Relaxed structures from a DFT study of one CO molecule on free-standing graphene with a six-atom hole (one ring) whose 6 rim atoms each carry one H

They can include metastable forms, forms that only their symmetry keeps from distorting, and reference structures, such as a clean host or a free molecule. Many lattices were held, and may come from another functional. Learned potentials proposed many of the starting structures, and made any amorphous part.

A sheet (67 C, 6 H and 1 O atoms), relaxed in r2SCAN+rVV10:
74
Lattice="14.7365 0 0 -7.3683 12.7622 0 0 0 14" pbc="T T F"
C 3.688 0.722 4.09
C 6.146 0.708 4.094
C 8.591 0.708 4.096
C 11.049 0.722 4.096
H 1.573 0.907 4.083
H 13.165 0.907 4.093
C 2.506 1.446 4.087
C 4.918 1.422 4.093
C 7.369 1.415 4.095
C 9.819 1.422 4.096
C 12.232 1.446 4.094
H 0.001 1.815 4.085
C 2.47 2.832 4.089
C 4.914 2.837 4.093
C 7.369 2.839 4.095
C 9.823 2.837 4.095
C 12.267 2.832 4.093
C 0.001 2.893 4.089
C 3.691 3.548 4.092
C 6.146 3.548 4.094
C 8.592 3.548 4.095
C 11.046 3.547 4.094
C -1.218 3.555 4.092
C 1.218 3.555 4.09
C -1.227 4.97 4.093
C 1.228 4.97 4.092
C 3.687 4.968 4.094
C 6.144 4.961 4.095
C 8.594 4.961 4.095
C 11.051 4.968 4.094
C -2.459 5.676 4.094
C 0 5.674 4.093
C 2.46 5.676 4.094
C 4.911 5.673 4.095
C 7.369 5.666 4.096
C 9.827 5.673 4.095
C -2.458 7.089 4.094
C 0 7.095 4.094
C 2.458 7.089 4.095
C 4.909 7.085 4.096
C 7.369 7.088 4.096
C 9.828 7.085 4.095
C -3.682 7.794 4.094
C -1.225 7.801 4.094
C 1.225 7.801 4.095
C 3.682 7.794 4.096
C 6.141 7.792 4.096
C 8.596 7.792 4.095
C -3.677 9.214 4.094
C -1.223 9.214 4.094
C 1.223 9.214 4.095
C 3.678 9.214 4.096
C 6.15 9.207 4.097
C 8.587 9.207 4.095
C -4.898 9.929 4.094
C -2.454 9.925 4.094
C 0 9.922 4.095
C 2.455 9.925 4.096
C 4.899 9.929 4.097
C 7.368 9.869 4.096
H 7.368 10.947 4.095
C -4.863 11.316 4.092
C -2.45 11.34 4.093
C 0 11.346 4.095
C 2.451 11.34 4.096
C 4.863 11.315 4.098
H -5.796 11.854 4.091
H 5.797 11.854 4.1
C -3.68 12.039 4.091
C 3.681 12.039 4.097
C -1.222 12.054 4.094
C 1.223 12.054 4.095
O 7.079 12.757 8.848
C 0.031 0.199 9.917

A sheet (67 C, 6 H and 1 O atoms), relaxed in r2SCAN+rVV10:
74
Lattice="14.7365 0 0 -7.3683 12.7622 0 0 0 14" pbc="T T F"
H 1.573 0.908 5.323
H -0.003 1.818 5.305
C 3.686 0.724 5.432
C 2.504 1.447 5.377
C 2.468 2.834 5.396
C -0.002 2.895 5.365
C 3.689 3.549 5.446
C -1.22 3.557 5.419
C 1.217 3.557 5.393
C 1.226 4.971 5.444
C 6.144 0.709 5.488
C 8.589 0.709 5.513
C 11.048 0.724 5.511
H 13.164 0.907 5.458
C 4.916 1.423 5.463
C 7.366 1.417 5.501
C 9.818 1.423 5.509
C 12.231 1.446 5.471
C 4.912 2.838 5.466
C 7.367 2.841 5.501
C 9.821 2.838 5.498
C 12.265 2.833 5.451
C 6.143 3.549 5.492
C 8.59 3.549 5.505
C 11.044 3.549 5.48
C -1.229 4.971 5.456
C 3.685 4.969 5.474
C 6.142 4.962 5.507
C 8.591 4.962 5.512
C 11.049 4.969 5.489
C -2.461 5.678 5.485
C -0.002 5.675 5.462
C 2.458 5.678 5.474
C 4.908 5.674 5.506
C 7.366 5.668 5.522
C 9.824 5.674 5.509
C -2.46 7.09 5.502
C -0.002 7.097 5.49
C 2.456 7.09 5.505
C 4.907 7.087 5.532
C 7.366 7.089 5.542
C 9.826 7.087 5.522
C -3.684 7.795 5.517
C -1.227 7.802 5.501
C 1.223 7.802 5.505
C 3.68 7.795 5.531
C 8.594 7.794 5.542
C -3.68 9.216 5.517
C -1.225 9.216 5.507
C 1.221 9.216 5.519
C -4.901 9.932 5.526
C -2.457 9.927 5.505
C -0.002 9.924 5.511
C 2.452 9.926 5.537
C -4.867 11.318 5.492
C -2.453 11.341 5.488
C -0.002 11.348 5.508
C 2.449 11.341 5.534
H -5.8 11.857 5.489
C -3.683 12.041 5.466
C 3.679 12.041 5.545
C -1.224 12.055 5.493
C 1.221 12.055 5.517
C 6.139 7.793 5.553
C 3.676 9.216 5.55
C 6.149 9.209 5.581
C 8.584 9.209 5.557
C 4.897 9.931 5.578
C 7.367 9.872 5.59
H 7.367 10.949 5.624
C 4.862 11.318 5.581
H 5.795 11.857 5.613
C 0.163 0.359 7.675
O 0.369 0.811 8.695

A sheet (67 C, 6 H and 1 O atoms), relaxed in r2SCAN+rVV10:
74
Lattice="14.7365 0 0 -7.3683 12.7622 0 0 0 14" pbc="T T F"
C 6.839 11.649 5.552
O 7.25 12.566 6.086
H 1.574 0.907 8.101
C 2.506 1.446 8.136
H 0.001 1.815 8.084
C 2.471 2.832 8.141
C 0.002 2.892 8.124
C 1.22 3.555 8.138
C 3.689 0.722 8.178
C 6.147 0.708 8.213
C 8.593 0.708 8.24
H 13.168 0.907 8.23
C 4.919 1.422 8.194
C 7.37 1.415 8.224
C 9.821 1.422 8.244
C 12.235 1.445 8.231
C 4.916 2.837 8.191
C 7.37 2.839 8.221
C 9.825 2.836 8.226
C 12.269 2.832 8.197
C 3.692 3.548 8.175
C 6.147 3.548 8.212
C 8.593 3.548 8.226
C 11.048 3.547 8.211
C -1.216 3.555 8.164
C -1.225 4.97 8.185
C 1.229 4.97 8.172
C 3.688 4.968 8.197
C 6.145 4.961 8.228
C 8.595 4.961 8.233
C 11.052 4.968 8.214
C -2.458 5.676 8.209
C 0.002 5.674 8.186
C 2.461 5.676 8.197
C 4.912 5.673 8.228
C 7.37 5.666 8.244
C 9.828 5.673 8.232
C -2.456 7.089 8.225
C 0.002 7.096 8.21
C 2.46 7.089 8.227
C -3.68 7.794 8.247
C -1.223 7.801 8.222
C 1.227 7.801 8.226
C -1.222 9.214 8.229
C 1.225 9.214 8.242
C -2.453 9.925 8.236
C 0.002 9.922 8.233
C -2.45 11.34 8.222
C 0.002 11.346 8.232
C -3.68 12.04 8.215
C -1.221 12.054 8.219
C 1.224 12.054 8.245
C 11.051 0.722 8.265
C 4.911 7.085 8.262
C 7.37 7.088 8.276
C 9.829 7.085 8.251
C 3.683 7.794 8.261
C 6.142 7.792 8.296
C 8.597 7.792 8.281
C -3.676 9.214 8.256
C 3.679 9.214 8.292
C 8.589 9.206 8.32
C -4.897 9.93 8.284
C 2.456 9.925 8.27
C 4.9 9.929 8.347
C -4.863 11.316 8.255
C 2.452 11.34 8.272
H -5.796 11.856 8.262
C 3.682 12.04 8.304
C 6.151 9.206 8.352
C 7.37 9.868 8.38
H 7.372 10.943 8.448
C 4.863 11.315 8.365
H 5.794 11.855 8.425
